Relaxed surfaces of AsCu6 (P63/m)

Miller indices refer to the conventional cell with roughly a = 6.8 Å, c = 4.2 Å. A slab's termination, or an adsorbate's site, needn't be the most stable one. Unless it was free, the lattice is the bulk crystal's, which may come from another functional.

A (0001) slab with H added as an adsorbate (4 As, 24 Cu and 1 H atoms), relaxed in RPBE with the first 14 atoms held:
29
Lattice="7.0382 0 0 -3.5191 6.0953 0 0 0 20.5665" pbc="T T F"
As 3.519 2.032 5.738
Cu -1.02 2.871 5.83
Cu 1.543 3.776 5.83
Cu -0.523 5.543 5.83
Cu 5.562 0.287 5.87
Cu 0.986 1.135 5.87
Cu 4.009 4.674 5.87
As 0 4.064 7.859
Cu 4.02 0.613 7.973
Cu -0.484 1.431 7.985
Cu 2.04 2.308 7.973
Cu 4.498 3.175 7.973
Cu 2.523 4.96 7.985
Cu -2.038 5.8 7.985
Cu 5.552 0.313 10.101
Cu 1.014 1.131 10.101
As 3.519 2.032 10.05
Cu -1.002 2.926 10.122
Cu 1.486 3.765 10.122
Cu 3.991 4.651 10.101
Cu -0.484 5.5 10.122
Cu -0.448 1.43 12.188
Cu 2.505 4.992 12.188
Cu -2.057 5.769 12.188
Cu 4.038 0.603 12.305
Cu 2.022 2.297 12.305
Cu 4.497 3.196 12.305
As 0 4.064 12.267
H 3.519 2.032 13.19

A (0001) slab with H added as an adsorbate (4 As, 24 Cu and 1 H atoms), relaxed in RPBE with the first 14 atoms held:
29
Lattice="7.0382 0 0 -3.5191 6.0953 0 0 0 20.5665" pbc="T T F"
As 3.519 2.032 5.738
Cu -1.02 2.871 5.83
Cu 1.543 3.776 5.83
Cu -0.523 5.543 5.83
Cu 5.562 0.287 5.87
Cu 0.986 1.135 5.87
Cu 4.009 4.674 5.87
As 0 4.064 7.859
Cu 4.02 0.613 7.973
Cu -0.484 1.431 7.985
Cu 2.04 2.308 7.973
Cu 4.498 3.175 7.973
Cu 2.523 4.96 7.985
Cu -2.038 5.8 7.985
Cu 5.61 0.259 10.104
Cu 1.019 1.162 10.097
As 3.517 2.025 10.142
Cu -1.019 2.912 10.105
Cu 1.486 3.783 10.123
Cu 4.013 4.662 10.071
Cu -0.493 5.469 10.057
Cu 4.109 0.494 12.185
Cu -0.45 1.41 12.195
Cu -1.979 5.833 12.16
Cu 2.044 2.319 12.313
Cu 4.551 3.182 12.318
As -0.077 4.011 12.273
Cu 2.603 4.936 12.262
H 3.092 3.483 13.156

A (0001) slab with CH3 added as an adsorbate (4 As, 1 C, 24 Cu and 3 H atoms), relaxed in RPBE with the first 14 atoms held:
32
Lattice="7.0382 0 0 -3.5191 6.0953 0 0 0 20.5665" pbc="T T F"
As 3.519 2.032 5.738
Cu -1.02 2.871 5.83
Cu 1.543 3.776 5.83
Cu -0.523 5.543 5.83
Cu 5.562 0.287 5.87
Cu 0.986 1.135 5.87
Cu 4.009 4.674 5.87
As 0 4.064 7.859
Cu 4.02 0.613 7.973
Cu -0.484 1.431 7.985
Cu 2.04 2.308 7.973
Cu 4.498 3.175 7.973
Cu 2.523 4.96 7.985
Cu -2.038 5.8 7.985
Cu -0.978 2.893 10.049
Cu 1.503 3.802 10.049
Cu -0.525 5.496 10.049
Cu 5.524 0.275 10.081
Cu 0.995 1.174 10.081
Cu 4.038 4.647 10.081
As 3.519 2.032 10.753
Cu -0.6 1.368 12.181
Cu 2.635 4.892 12.181
Cu -2.034 5.931 12.181
Cu 4.051 0.164 12.297
Cu 1.635 2.505 12.297
Cu 4.871 3.427 12.297
As 0 4.064 13.278
C 0 4.064 15.299
H -0.312 3.074 15.653
H 1.013 4.288 15.653
H -0.701 4.829 15.653

A (0001) slab with CH3 added as an adsorbate (4 As, 1 C, 24 Cu and 3 H atoms), relaxed in RPBE with the first 14 atoms held:
32
Lattice="7.0382 0 0 -3.5191 6.0953 0 0 0 20.5665" pbc="T T F"
As 3.519 2.032 5.738
Cu -1.02 2.871 5.83
Cu 1.543 3.776 5.83
Cu -0.523 5.543 5.83
Cu 5.562 0.287 5.87
Cu 0.986 1.135 5.87
Cu 4.009 4.674 5.87
As 0 4.064 7.859
Cu 4.02 0.613 7.973
Cu -0.484 1.431 7.985
Cu 2.04 2.308 7.973
Cu 4.498 3.175 7.973
Cu 2.523 4.96 7.985
Cu -2.038 5.8 7.985
Cu 5.55 0.322 10.09
Cu 1.023 1.128 10.09
As 3.519 2.032 10.076
Cu -1.01 2.935 10.123
Cu 1.482 3.753 10.123
Cu 3.985 4.646 10.09
Cu -0.472 5.502 10.123
Cu -0.427 1.434 12.159
Cu 2.49 5.008 12.159
Cu -2.063 5.748 12.159
Cu 4.037 0.636 12.307
Cu 2.051 2.281 12.307
Cu 4.469 3.178 12.307
As 0 4.064 12.254
C 3.519 2.032 14.045
H 3.835 1.063 14.471
H 2.522 2.243 14.471
H 4.2 2.79 14.471

A (0001) slab with CH3 added as an adsorbate (4 As, 1 C, 24 Cu and 3 H atoms), relaxed in RPBE with the first 14 atoms held:
32
Lattice="7.0382 0 0 -3.5191 6.0953 0 0 0 20.5665" pbc="T T F"
As 3.519 2.032 5.738
Cu -1.02 2.871 5.83
Cu 1.543 3.776 5.83
Cu -0.523 5.543 5.83
Cu 5.562 0.287 5.87
Cu 0.986 1.135 5.87
Cu 4.009 4.674 5.87
As 0 4.064 7.859
Cu 4.02 0.613 7.973
Cu -0.484 1.431 7.985
Cu 2.04 2.308 7.973
Cu 4.498 3.175 7.973
Cu 2.523 4.96 7.985
Cu -2.038 5.8 7.985
Cu 5.595 0.286 10.075
Cu 0.985 1.126 10.055
Cu -0.982 2.874 10.104
Cu 1.451 3.752 10.12
Cu 4.022 4.668 10.094
Cu -0.511 5.49 10.089
As 3.412 2.068 10.225
Cu 4.131 0.596 12.167
Cu -0.466 1.427 12.221
Cu 4.553 3.236 12.214
Cu 2.508 4.917 12.16
Cu -2.06 5.839 12.24
Cu 1.971 2.247 12.34
As -0.053 4.202 12.258
C 1.137 1.246 14.033
H 1.429 0.252 14.416
H 0.112 1.442 14.393
H 1.791 1.973 14.548

A (0001) slab (4 As and 24 Cu atoms), relaxed in RPBE with the first 14 atoms held:
28
Lattice="7.0382 0 0 -3.5191 6.0953 0 0 0 20.5665" pbc="T T F"
As 3.519 2.032 5.738
Cu -1.02 2.871 5.83
Cu 1.543 3.776 5.83
Cu -0.523 5.543 5.83
Cu 5.562 0.287 5.87
Cu 0.986 1.135 5.87
Cu 4.009 4.674 5.87
As 0 4.064 7.859
Cu 4.02 0.613 7.973
Cu -0.484 1.431 7.985
Cu 2.04 2.308 7.973
Cu 4.498 3.175 7.973
Cu 2.523 4.96 7.985
Cu -2.038 5.8 7.985
Cu 5.558 0.297 10.077
Cu 0.998 1.133 10.077
Cu -0.975 2.917 10.09
Cu 1.48 3.792 10.09
Cu 4.002 4.665 10.077
Cu -0.505 5.481 10.09
As 3.519 2.032 10.209
Cu 4.049 0.547 12.23
Cu -0.486 1.422 12.188
Cu 1.968 2.315 12.23
Cu 4.54 3.233 12.23
Cu 2.531 4.963 12.188
Cu -2.045 5.806 12.188
As 0 4.064 12.326
